Relaxed structures from a DFT study of Sb on Te's site at the perfect screw dislocation in CdTe (F-43m)

They can include metastable forms and reference structures, such as a clean host or a free molecule. Learned potentials proposed many of the starting structures, and made any amorphous part.

The defect in the dipole's cell (Cd288SbTe287, charge +1), relaxed in r2SCAN:
576
Lattice="24.4714 -22.6404 2.3182 23.7863 22.6404 -2.3204 0 0 18.5481" pbc="T T T"
Cd 16.935 11.739 -0.854
Cd 33.028 11.849 -0.9
Cd 30.348 8.058 -0.796
Te 16.928 14.582 -0.805
Te 27.676 7.101 -0.662
Cd 22.296 7.978 -0.658
Te 22.297 10.82 -0.662
Te 30.351 10.895 -0.721
Cd 24.97 11.78 -0.621
Te 24.952 14.617 -0.467
Cd 19.597 15.513 -0.524
Cd 27.625 15.583 -0.514
Te 19.541 18.339 -0.172
Te 27.573 18.414 -0.222
Cd 22.201 19.324 -0.127
Te 2.269 -0.475 0.23
Cd 45.179 0.447 0.349
Cd 4.931 0.504 0.28
Cd 14.465 -3.308 0.488
Te 42.504 -0.525 0.52
Te 10.299 -0.444 0.503
Te 4.895 3.331 0.545
Te 36.131 -4.154 0.616
Cd 7.563 4.282 0.744
Cd 39.766 4.233 0.81
Te 7.564 7.117 0.797
Cd 36.057 -7.045 0.876
Te 39.74 7.065 0.984
Cd 37.007 0.555 1.062
Te 37.065 3.36 1.083
Cd 10.25 8.012 1.072
Cd 12.915 11.805 1.124
Cd 34.377 8.038 1.239
Te 12.945 3.242 1.284
Te 15.608 7.017 1.334
Cd 11.915 -6.963 1.409
Cd 12.923 0.406 1.397
Te 34.369 10.878 1.39
Cd 15.629 4.174 1.526
Cd 31.706 4.266 1.535
Te 31.702 7.102 1.5
Cd 18.283 7.957 1.536
Te 18.28 10.798 1.475
Te 9.241 -7.952 1.617
Cd 28.993 11.822 1.612
Te 11.935 -4.128 1.728
Te 20.992 3.258 1.723
Te 29.042 3.317 1.742
Te 23.65 7.06 1.667
Cd 26.321 8.022 1.66
Te 26.319 10.861 1.694
Cd 20.951 11.744 1.657
Te 34.411 -0.444 1.771
Cd 23.66 4.222 1.791
Te 20.938 14.583 1.794
Te 28.978 14.659 1.79
Cd 38.709 -3.274 1.946
Te 18.364 -0.565 1.852
Cd 23.609 15.546 1.867
Cd 6.453 -3.243 1.984
Cd 21.023 0.423 1.977
Cd 29.082 0.489 1.985
Te 26.423 -0.477 2.059
Cd 26.215 19.351 2.121
Te 23.549 18.375 2.169
Te 23.922 -4.256 2.476
Cd 18.545 -3.349 2.521
Cd 26.588 -3.288 2.488
Te 6.278 -0.452 2.58
Te 46.524 -0.507 2.636
Cd 0.932 0.47 2.576
Te 31.991 -4.196 2.651
Cd 24.011 -18.405 2.837
Te 21.297 -8.047 2.848
Te 29.345 -7.98 2.846
Cd 23.962 -7.082 2.77
Te 15.886 -4.294 2.809
Cd 34.615 -3.142 2.808
Cd 8.928 0.525 2.825
Te 21.338 -19.368 2.909
Te 26.674 -11.774 2.942
Cd 41.075 0.399 2.88
Te 23.999 -15.573 2.962
Cd 26.672 -14.611 2.969
Cd 21.306 -10.879 2.976
Cd 29.347 -10.82 3.021
Cd 32.017 -7.037 2.996
Cd 18.635 -14.652 3.094
Te 18.631 -11.82 3.148
Cd 15.926 -7.114 3.106
Te 41.092 3.237 3.094
Te 8.917 3.348 3.073
Te 34.716 -11.783 3.24
Te 38.435 -0.635 3.158
Te 37.388 -7.985 3.257
Cd 38.399 8.031 3.329
Cd 35.704 4.289 3.434
Te 11.589 7.047 3.415
Cd 13.255 -10.807 3.507
Te 14.253 10.827 3.467
Cd 11.593 4.203 3.569
Te 35.715 7.116 3.555
Cd 14.265 7.983 3.625
Te 13.256 -7.969 3.682
Cd 33.03 11.845 3.732
Cd 40.056 -7.14 3.835
Te 14.313 -0.661 3.843
Cd 30.353 8.049 3.83
Cd 16.933 11.718 3.788
Te 16.93 14.557 3.846
Te 16.965 3.201 3.868
Te 33.047 3.364 3.866
Te 19.625 7.02 3.872
Te 30.354 10.888 3.909
Cd 7.87 -7.03 3.961
Cd 19.631 4.178 4.025
Te 27.681 7.09 3.968
Cd 22.296 7.98 3.981
Te 22.293 10.822 3.982
Cd 24.966 11.782 4.019
Cd 16.96 0.352 4.123
Cd 33.033 0.545 4.084
Te 25.023 3.291 4.115
Cd 27.69 4.253 4.061
Cd 19.589 15.51 4.117
Cd 27.616 15.582 4.129
Te 40.038 -4.321 4.233
Cd 10.458 -3.189 4.179
Te 24.941 14.619 4.185
Te 7.807 -4.192 4.272
Te 22.402 -0.509 4.322
Te 30.405 -0.456 4.339
Cd 25.066 0.46 4.363
Te 27.548 18.412 4.428
Cd 42.683 -3.341 4.49
Te 19.55 18.338 4.472
Cd 22.209 19.322 4.505
Te 27.921 -4.229 4.846
Cd 22.571 -3.318 4.784
Te 19.908 -4.29 4.852
Cd 30.576 -3.249 4.916
Te 2.28 -0.476 4.872
Cd 4.939 0.503 4.918
Cd 45.154 0.436 4.979
Te 25.357 -19.342 5.142
Te 25.305 -8.02 5.101
Cd 27.971 -7.059 5.14
Cd 14.466 -3.308 5.123
Te 42.492 -0.554 5.122
Te 10.296 -0.447 5.142
Cd 19.981 -18.444 5.249
Cd 28.025 -18.374 5.186
Cd 19.952 -7.113 5.167
Te 36.078 -4.132 5.191
Te 4.897 3.329 5.183
Te 28.018 -15.54 5.289
Cd 22.646 -14.651 5.287
Te 22.647 -11.815 5.293
Cd 25.317 -10.854 5.252
Te 33.376 -7.972 5.333
Te 19.972 -15.609 5.396
Cd 30.691 -14.588 5.422
Te 30.695 -11.749 5.353
Te 17.283 -8.051 5.416
Cd 39.755 4.218 5.438
Cd 7.564 4.278 5.382
Te 7.562 7.113 5.435
Cd 17.284 -10.883 5.479
Cd 33.375 -10.819 5.532
Cd 36.037 -6.979 5.522
Cd 37.038 0.44 5.604
Te 39.736 7.052 5.62
Te 37.076 3.271 5.683
Cd 10.247 8.008 5.71
Te 14.601 -11.773 5.8
Cd 12.905 11.798 5.754
Te 12.944 3.235 5.92
Cd 34.367 8.065 5.898
Cd 11.916 -6.964 6.044
Cd 12.921 0.4 6.034
Te 15.608 7.007 5.961
Te 34.367 10.899 6.035
Te 31.693 7.128 6.149
Te 18.269 10.799 6.129
Te 9.243 -7.955 6.248
Cd 15.629 4.165 6.159
Cd 31.688 4.297 6.198
Cd 18.279 7.956 6.179
Cd 29 11.815 6.244
Te 23.656 7.054 6.3
Cd 26.327 8.016 6.29
Te 26.326 10.855 6.325
Cd 20.941 11.745 6.299
Te 11.938 -4.13 6.365
Te 34.413 -0.439 6.398
Te 20.995 3.255 6.361
Te 29.032 3.327 6.392
Cd 23.665 4.216 6.423
Te 28.987 14.652 6.42
Cd 38.567 -3.268 6.49
Te 18.365 -0.563 6.488
Te 20.905 14.587 6.455
Cd 23.581 15.541 6.515
Cd 6.432 -3.25 6.629
Cd 21.026 0.42 6.611
Te 26.415 -0.479 6.71
Cd 29.067 0.5 6.652
Te 23.5 18.37 6.834
Cd 26.177 19.341 6.774
Te 23.923 -4.257 7.127
Cd 18.547 -3.347 7.156
Cd 26.591 -3.289 7.163
Te 6.271 -0.458 7.225
Cd 0.928 0.469 7.208
Te 31.916 -4.21 7.284
Cd 34.533 -3.181 7.333
Te 46.521 -0.508 7.264
Cd 23.964 -7.084 7.414
Te 15.888 -4.291 7.446
Te 21.336 -19.377 7.545
Cd 24.008 -18.411 7.471
Te 21.299 -8.05 7.489
Te 29.317 -7.991 7.479
Cd 41.076 0.387 7.465
Cd 8.922 0.516 7.465
Te 23.994 -15.579 7.599
Cd 26.665 -14.618 7.605
Te 26.662 -11.782 7.577
Cd 21.305 -10.883 7.615
Cd 31.988 -7.05 7.612
Cd 18.631 -14.662 7.729
Cd 29.333 -10.828 7.655
Cd 15.929 -7.111 7.744
Te 41.091 3.229 7.721
Te 8.912 3.339 7.712
Te 18.63 -11.828 7.785
Te 38.436 -0.64 7.778
Te 34.707 -11.789 7.872
Te 37.374 -7.998 7.873
Cd 35.721 4.249 8.026
Cd 38.396 8.025 7.962
Cd 13.258 -10.8 8.147
Te 11.584 7.033 8.051
Te 14.246 10.799 8.09
Cd 11.589 4.191 8.205
Te 35.72 7.085 8.178
Te 13.258 -7.963 8.32
Cd 14.265 7.958 8.255
Cd 16.907 11.736 8.431
Cd 33.028 11.853 8.379
Cd 40.031 -7.14 8.457
Te 14.312 -0.66 8.481
Te 16.963 3.202 8.507
Te 33.055 3.365 8.503
Te 19.625 7.018 8.51
Cd 30.346 8.06 8.482
Te 16.853 14.581 8.508
Cd 7.878 -7.033 8.595
Te 27.677 7.099 8.611
Cd 22.299 7.971 8.612
Te 22.301 10.812 8.609
Te 30.352 10.897 8.553
Cd 33.053 0.546 8.713
Cd 19.631 4.176 8.661
Cd 27.682 4.264 8.707
Cd 24.974 11.773 8.651
Te 40.013 -4.31 8.755
Cd 10.46 -3.189 8.814
Cd 16.96 0.354 8.759
Te 25.018 3.294 8.757
Te 24.955 14.612 8.807
Cd 19.53 15.465 8.785
Cd 27.629 15.577 8.757
Te 7.81 -4.195 8.903
Te 22.396 -0.51 8.962
Te 30.425 -0.459 8.986
Cd 25.057 0.464 9.007
Cd 42.634 -3.299 9.073
Te 19.402 18.328 9.124
Te 27.558 18.407 9.053
Cd 22.113 19.301 9.156
Cd 22.563 -3.318 9.426
Te 19.902 -4.292 9.491
Te 27.968 -4.216 9.509
Te 2.255 -0.485 9.515
Cd 30.644 -3.247 9.62
Cd 45.167 0.444 9.604
Cd 4.918 0.488 9.56
Te 25.318 -8.014 9.744
Te 35.994 -4.178 9.744
Te 42.495 -0.531 9.732
Te 25.353 -19.345 9.779
Cd 28.021 -18.379 9.822
Cd 19.951 -7.115 9.804
Cd 27.985 -7.047 9.789
Cd 14.467 -3.307 9.76
Te 10.296 -0.449 9.781
Te 4.88 3.314 9.822
Cd 19.977 -18.446 9.879
Te 28.009 -15.546 9.926
Cd 22.646 -14.65 9.924
Te 22.651 -11.814 9.931
Cd 25.322 -10.85 9.893
Te 19.973 -15.61 10.033
Te 30.677 -11.761 9.987
Te 33.331 -7.99 9.955
Cd 7.548 4.254 10.02
Cd 30.681 -14.598 10.058
Cd 17.283 -10.887 10.114
Te 17.282 -8.055 10.053
Cd 35.995 -7.016 10.128
Cd 39.767 4.221 10.063
Te 7.536 7.086 10.072
Cd 33.356 -10.833 10.161
Cd 37.038 0.474 10.215
Te 37.082 3.293 10.31
Te 39.739 7.054 10.255
Cd 10.223 7.957 10.348
Te 14.6 -11.779 10.436
Cd 12.865 11.666 10.391
Cd 34.376 8.045 10.522
Te 12.944 3.236 10.56
Te 15.604 7.013 10.605
Cd 11.919 -6.962 10.683
Cd 12.921 0.401 10.673
Te 34.37 10.883 10.67
Cd 15.628 4.17 10.798
Cd 31.698 4.291 10.837
Te 31.698 7.123 10.788
Cd 18.276 7.962 10.812
Te 18.268 10.807 10.755
Te 9.244 -7.949 10.889
Te 23.653 7.057 10.94
Cd 26.323 8.019 10.932
Cd 20.949 11.725 10.925
Cd 28.998 11.82 10.886
Te 11.939 -4.128 11.001
Cd 38.474 -3.333 10.951
Te 34.443 -0.47 11.017
Te 20.992 3.255 11
Te 29.036 3.334 11.03
Te 26.325 10.858 10.965
Te 18.361 -0.563 11.126
Cd 23.66 4.22 11.063
Te 20.942 14.57 11.061
Te 28.987 14.657 11.059
Cd 23.615 15.544 11.138
Cd 6.44 -3.249 11.259
Te 26.419 -0.475 11.348
Cd 21.021 0.422 11.25
Cd 29.069 0.509 11.278
Te 23.512 18.373 11.436
Cd 26.189 19.347 11.389
Te 23.924 -4.255 11.765
Cd 18.543 -3.347 11.794
Cd 26.59 -3.287 11.796
Te 6.272 -0.458 11.859
Te 46.479 -0.522 11.915
Cd 0.899 0.453 11.854
Te 32.091 -4.172 11.953
Cd 41.057 0.401 12.049
Cd 24.009 -18.406 12.108
Te 21.301 -8.048 12.126
Te 29.356 -7.971 12.122
Cd 23.966 -7.083 12.051
Te 15.885 -4.294 12.083
Cd 34.789 -3.171 12.086
Cd 8.923 0.518 12.103
Te 21.336 -19.372 12.18
Te 23.997 -15.574 12.237
Cd 26.669 -14.609 12.243
Te 26.675 -11.772 12.217
Cd 21.306 -10.882 12.252
Cd 29.347 -10.811 12.295
Cd 32.03 -7.015 12.266
Te 8.915 3.341 12.35
Cd 18.633 -14.658 12.364
Te 18.632 -11.825 12.422
Cd 15.928 -7.114 12.381
Te 38.449 -0.671 12.351
Te 41.09 3.233 12.357
Te 34.657 -11.847 12.503
Te 37.21 -8.15 12.486
Cd 38.398 8.021 12.599
Cd 35.73 4.249 12.664
Te 11.589 7.038 12.692
Te 14.252 10.814 12.746
Cd 13.257 -10.805 12.784
Cd 11.592 4.195 12.847
Te 35.721 7.082 12.816
Cd 14.269 7.972 12.905
Te 13.258 -7.967 12.958
Cd 16.915 11.783 13.047
Cd 33.031 11.847 13.011
Cd 39.798 -7.197 13.06
Te 14.312 -0.66 13.12
Te 16.961 3.205 13.145
Te 33.066 3.346 13.141
Te 19.624 7.022 13.143
Cd 30.348 8.059 13.119
Te 16.862 14.631 13.054
Cd 7.878 -7.03 13.235
Te 27.677 7.1 13.249
Te 22.298 10.817 13.249
Te 30.353 10.895 13.191
Cd 33.05 0.522 13.281
Cd 19.628 4.179 13.298
Cd 27.681 4.266 13.344
Cd 22.297 7.975 13.252
Cd 24.971 11.777 13.288
Cd 10.462 -3.187 13.449
Cd 16.958 0.356 13.398
Te 25.017 3.297 13.394
Te 24.957 14.615 13.445
Cd 19.559 15.458 13.365
Cd 27.631 15.583 13.397
Te 39.238 -4.422 13.48
Te 7.812 -4.192 13.539
Te 22.396 -0.508 13.598
Te 30.425 -0.449 13.619
Cd 25.056 0.468 13.641
Te 27.56 18.414 13.679
Cd 43.009 -3.142 13.835
Te 19.541 18.297 13.805
Cd 22.213 19.309 13.801
Te 19.901 -4.292 14.128
Te 27.98 -4.216 14.136
Cd 22.56 -3.316 14.061
Te 2.262 -0.482 14.146
Cd 30.646 -3.242 14.182
Cd 4.925 0.499 14.192
Sb 36.507 -4.187 14.344
Cd 45.132 0.453 14.259
Te 25.342 -19.356 14.417
Te 25.324 -8.011 14.379
Cd 19.95 -7.115 14.441
Cd 27.992 -7.05 14.418
Cd 14.465 -3.308 14.397
Te 42.416 -0.483 14.391
Te 10.298 -0.447 14.418
Cd 19.977 -18.442 14.513
Cd 28.011 -18.382 14.461
Cd 25.324 -10.848 14.529
Te 4.89 3.326 14.456
Te 28.01 -15.546 14.564
Cd 22.647 -14.649 14.561
Te 22.654 -11.812 14.568
Te 30.694 -11.749 14.627
Te 33.396 -7.974 14.602
Te 19.973 -15.608 14.669
Cd 30.682 -14.589 14.697
Te 17.282 -8.055 14.691
Cd 39.745 4.205 14.7
Cd 7.558 4.278 14.654
Te 7.56 7.114 14.707
Cd 17.282 -10.887 14.752
Cd 33.38 -10.82 14.801
Cd 36.059 -6.958 14.795
Cd 37.105 0.399 14.767
Te 37.073 3.241 14.936
Te 39.735 7.041 14.892
Cd 10.246 8.009 14.981
Cd 12.916 11.782 15.041
Te 14.6 -11.783 15.074
Te 12.946 3.238 15.199
Te 15.607 7.016 15.248
Cd 34.375 8.045 15.158
Cd 11.917 -6.964 15.319
Cd 12.922 0.402 15.312
Te 34.368 10.882 15.307
Cd 15.63 4.173 15.438
Te 31.699 7.115 15.423
Cd 18.277 7.974 15.442
Te 18.266 10.818 15.371
Te 9.244 -7.954 15.526
Cd 31.698 4.283 15.466
Cd 28.997 11.822 15.523
Te 11.937 -4.13 15.637
Te 34.482 -0.541 15.609
Te 20.991 3.257 15.635
Te 23.652 7.06 15.577
Cd 26.322 8.023 15.57
Te 26.323 10.861 15.602
Cd 20.946 11.74 15.566
Te 29.035 3.332 15.666
Cd 23.659 4.223 15.701
Te 20.926 14.581 15.69
Te 28.987 14.659 15.698
Te 18.361 -0.563 15.763
Cd 23.601 15.54 15.771
Cd 6.442 -3.244 15.893
Cd 21.02 0.424 15.886
Cd 29.068 0.508 15.92
Te 26.418 -0.474 15.98
Cd 26.221 19.353 16.031
Te 23.556 18.369 16.091
Te 23.926 -4.254 16.396
Cd 18.539 -3.347 16.43
Cd 26.592 -3.285 16.421
Te 32.101 -4.223 16.522
Te 6.274 -0.453 16.493
Te 46.497 -0.517 16.535
Cd 0.911 0.464 16.483
Cd 37.955 -3.108 16.57
Cd 24.006 -18.411 16.747
Cd 23.966 -7.082 16.685
Te 15.883 -4.294 16.721
Cd 8.924 0.525 16.737
Te 21.326 -19.367 16.821
Te 21.301 -8.049 16.761
Te 29.353 -7.975 16.758
Cd 41.099 0.415 16.838
Te 23.996 -15.578 16.873
Cd 26.667 -14.612 16.88
Te 26.675 -11.774 16.853
Cd 21.304 -10.883 16.888
Cd 29.347 -10.817 16.931
Cd 32.039 -7.079 16.899
Cd 34.653 -3.079 16.905
Cd 18.628 -14.664 17.001
Cd 15.925 -7.114 17.017
Te 8.916 3.349 16.984
Te 41.088 3.255 17.002
Te 18.63 -11.83 17.058
Te 34.712 -11.786 17.146
Te 37.393 -8.014 17.155
Te 38.376 -0.385 17.175
Cd 38.394 8.018 17.233
Cd 35.736 4.227 17.29
Te 11.59 7.05 17.325
Cd 13.256 -10.806 17.419
Te 35.72 7.067 17.445
Te 14.259 10.827 17.387
Cd 11.592 4.206 17.48
Cd 14.267 7.983 17.542
Te 13.255 -7.968 17.595
Cd 40.034 -7.122 17.739
Te 14.314 -0.66 17.757
Te 16.964 3.204 17.783
Te 33.074 3.312 17.754
Te 19.623 7.025 17.773
Cd 7.879 -7.029 17.871
Cd 33.09 0.489 17.928
Cd 19.63 4.182 17.934
Cd 16.961 0.356 18.036
Te 25.016 3.298 18.03
Cd 27.68 4.267 17.981
Te 40.02 -4.281 18.135
Cd 10.463 -3.186 18.085
Te 7.813 -4.19 18.173
Te 22.394 -0.507 18.233
Te 30.446 -0.478 18.231
Cd 25.053 0.468 18.275
Cd 42.666 -3.289 18.425
Cd 22.557 -3.317 18.691
Te 19.899 -4.293 18.761
Te 27.985 -4.222 18.75
Cd 30.664 -3.272 18.803
Te 25.321 -8.012 19.013
Te 25.349 -19.348 19.054
Cd 28.019 -18.378 19.097
Cd 19.947 -7.116 19.074
Cd 27.988 -7.052 19.057
Cd 19.98 -18.431 19.163
Te 28.015 -15.542 19.2
Cd 22.65 -14.646 19.198
Te 22.654 -11.81 19.204
Cd 25.325 -10.848 19.165
Te 19.975 -15.599 19.308
Cd 30.689 -14.589 19.332
Te 30.696 -11.75 19.264
Te 17.279 -8.057 19.326
Te 33.381 -7.979 19.256
Cd 17.28 -10.889 19.387
Cd 33.379 -10.83 19.445
Te 14.597 -11.786 19.708
